Relaxed surfaces of BiNbO4 (P-1)

Miller indices refer to the conventional cell with roughly a = 5.5 Å, b = 7.6 Å, c = 7.9 Å, alpha = 77.4°, beta = 89.9°, gamma = 87.2°. A slab's termination, or an adsorbate's site, needn't be the most stable one. Unless it was free, the lattice is the bulk crystal's, which may come from another functional.

A (001) slab (8 Bi, 8 Nb and 32 O atoms), relaxed in r2SCAN:
48
Lattice="5.5434 0 0 -0.3816 7.642 0 0 0 31.1811" pbc="T T F"
O 1.735 5.86 7.289
Bi 1.309 2.01 8.619
O -0.122 7.63 8.769
Nb 1.349 6.24 8.91
O 2.725 0.462 9.112
O 0.12 4.761 9.298
O 3.086 5.668 9.841
O 2.618 2.998 10.029
O 5.26 2.305 10.076
Nb 4.129 4.089 10.271
Bi 4.418 0.244 10.443
O 0.756 6.727 11.302
O 4.359 4.268 12.062
O 3.038 0.648 12.719
Bi 1.196 3.189 12.732
Nb 1.147 7.142 13.006
O 0.38 1.214 13.058
O 2.198 5.511 13.441
O 4.989 6.394 13.899
O 2.785 3.043 14.199
Nb 3.917 4.887 14.211
O -0.153 3.556 14.389
Bi 4.134 1.326 14.503
O 2.085 0.02 15.182
O 3.564 5.056 15.999
Bi 1.515 3.749 16.678
O 0.259 1.519 16.793
Nb 1.733 0.188 16.97
O 2.865 2.033 16.983
O 0.279 6.323 17.282
O 3.07 7.206 17.74
O 5.269 3.861 18.123
Nb 4.121 5.575 18.175
Bi 4.454 1.886 18.449
O 2.612 4.427 18.462
O 1.291 0.808 19.119
O 4.512 5.99 19.879
Bi 1.232 4.831 20.738
Nb 1.52 0.986 20.91
O 0.389 2.771 21.105
O 3.032 2.077 21.152
O 2.182 7.049 21.34
O -0.014 0.314 21.883
O 2.925 4.613 22.069
Nb 3.919 6.477 22.272
O -0.153 5.088 22.412
Bi 4.341 3.065 22.562
O 3.533 6.857 23.892

A (102) slab (16 Bi, 16 Nb and 64 O atoms), relaxed in r2SCAN:
96
Lattice="7.6515 0 0 1.135 13.6366 0 0 0 27.1071" pbc="T T F"
O 5.311 1.029 7.073
O 2.926 5.64 7.325
O 4.032 8.799 7.934
O 6.716 7.732 8.004
O 2.348 11.13 8.003
O 2.751 0.162 8.346
Nb 4.577 1.61 8.534
O 3.363 3.084 8.535
Bi 1.97 9.096 8.58
O 0.893 3.963 8.776
Bi 7.005 5.634 8.759
Nb 5.651 9.026 8.779
Bi 0.484 1.927 8.857
Nb 2.754 4.936 8.878
O 5.072 11.129 8.925
Bi 7.268 12.108 8.991
Nb 3.449 12.21 9.111
O 6.129 2.594 9.266
O 7.44 9.995 9.258
O 1.318 6.337 9.532
O 1.587 12.85 9.818
O 4.912 0.284 9.872
O 4.223 5.747 9.899
O 5.347 8.313 10.443
O 2.729 9.87 10.475
O 6.669 5.769 10.866
O 0.868 1.724 10.968
O 3.944 12.588 11.05
O 2.427 4.054 11.174
O 6.973 12.086 11.232
Nb 4.87 6.47 11.624
Bi 1.037 6.192 11.82
O 0.809 8.352 11.845
Nb 5.504 13.365 11.8
O 3.63 1.588 12.012
Bi 5.915 2.938 12.031
O 3.212 7.423 12.01
Bi 1.338 13.106 12.003
Bi 6.652 9.517 12.077
Nb 2.013 2.69 12.257
Nb 2.608 9.326 12.268
O 6.122 0.809 12.433
O 7.858 3.56 12.834
O 4.672 5.054 12.783
O 5.967 7.534 12.832
O 1.404 10.705 12.911
O 4.175 10.049 13.096
O 5.389 12.625 13.501
O 1.433 1.008 13.606
O 2.647 3.584 14.011
O 5.418 2.928 14.196
O 0.855 6.099 14.275
O 2.15 8.579 14.324
O 6.616 10.072 14.273
O 8.352 12.823 14.674
Nb 4.214 4.307 14.839
Nb 4.81 10.943 14.85
Bi 7.822 4.116 15.03
Bi 5.484 0.527 15.104
O 3.61 6.21 15.097
Bi 0.907 10.695 15.076
O 3.192 12.045 15.096
Nb 1.319 0.267 15.307
O 6.013 5.281 15.262
Bi 5.785 7.441 15.287
Nb 1.952 7.163 15.483
O 7.501 1.547 15.875
O 4.396 9.579 15.933
O 2.878 1.045 16.057
O 5.954 11.909 16.139
O 7.805 7.864 16.241
O 4.093 3.763 16.632
O 1.475 5.32 16.664
O 2.6 7.885 17.208
O 1.91 13.349 17.235
O 5.235 0.783 17.289
O 5.504 7.296 17.575
O 7.034 3.638 17.849
O 8.345 11.039 17.841
Nb 3.374 1.423 17.996
Bi 7.206 1.525 18.116
O 1.75 2.504 18.182
Nb 4.069 8.697 18.229
Nb 1.172 4.607 18.328
Bi 7.469 7.999 18.348
O 5.929 9.67 18.331
Bi 6.338 11.705 18.25
Bi 4.852 4.537 18.527
O 3.46 10.548 18.573
Nb 2.245 12.023 18.573
O 4.072 13.471 18.761
O 4.474 2.503 19.104
O 7.757 5.901 19.103
O 2.79 4.834 19.173
O 3.896 7.993 19.782
O 1.511 12.604 20.034
